Relaxed crystal structures

CaSc3O3N (Pm-3m), relaxed in r2SCAN:
{"group": "Pm-3m", "cell": {"a": 4.529}, "sites": [["N", "1a", 0, 0, 0], ["O", "3c", 0, 0.5, 0.5], ["Ca", "1b", 0.5, 0.5, 0.5], ["Sc", "3d", 0.5, 0, 0]]}

MgSc3S4 (Pm-3m), relaxed in r2SCAN:
{"group": "Pm-3m", "cell": {"a": 5.214}, "sites": [["S", "1a", 0, 0, 0], ["S", "3c", 0, 0.5, 0.5], ["Mg", "1b", 0.5, 0.5, 0.5], ["Sc", "3d", 0.5, 0, 0]]}

CaSc3O2N2 (R-3m), relaxed in r2SCAN:
{"group": "R-3m", "cell": {"a": 3.207, "c": 31.708}, "sites": [["Ca", "3a", 0, 0, 0], ["Sc", "3b", 0, 0, 0.5], ["Sc", "6c", 0, 0, 0.2452], ["N", "6c", 0, 0, 0.1244], ["O", "6c", 0, 0, 0.3783]]}

CaSc3O2N2 (Cmmm), relaxed in r2SCAN:
{"group": "Cmmm", "cell": {"a": 9.179, "b": 6.416, "c": 3.19}, "sites": [["Ca", "2a", 0, 0, 0], ["Sc", "2b", 0.5, 0, 0], ["Sc", "4f", 0.25, 0.25, 0.5], ["O", "4j", 0, 0.2668, 0.5], ["N", "4g", 0.2591, 0, 0]]}

Sc7O2N5 (Immm), relaxed in r2SCAN:
{"group": "Immm", "cell": {"a": 3.167, "b": 22.206, "c": 4.471}, "sites": [["N", "2a", 0, 0, 0], ["O", "4g", 0, 0.1429, 0], ["N", "4g", 0, 0.2857, 0], ["N", "4g", 0, 0.4271, 0], ["Sc", "2c", 0.5, 0.5, 0], ["Sc", "4h", 0, 0.1423, 0.5], ["Sc", "4h", 0, 0.283, 0.5], ["Sc", "4h", 0, 0.4311, 0.5]]}

MgSc6O3N4 (R3), relaxed in r2SCAN:
{"group": "R3", "cell": {"a": 8.331, "c": 7.712}, "sites": [["Mg", "3a", 0, 0, 0], ["Sc", "9b", 0.1509, 0.4315, -0.0113], ["Sc", "9b", 0.8606, 0.5719, -0.0125], ["N", "3a", 0, 0, 0.4914], ["O", "9b", 0.1479, 0.4332, 0.4911], ["N", "9b", 0.8589, 0.5738, 0.4885]]}

YSc2ON2 (P3m1), relaxed in r2SCAN:
{"group": "P3m1", "cell": {"a": 3.258, "c": 7.998}, "sites": [["Y", "1a", 0, 0, 0], ["O", "1b", "1/3", "2/3", 0.1905], ["Sc", "1c", "2/3", "1/3", 0.3595], ["N", "1a", 0, 0, 0.5008], ["Sc", "1b", "1/3", "2/3", 0.6709], ["N", "1c", "2/3", "1/3", 0.8309]]}
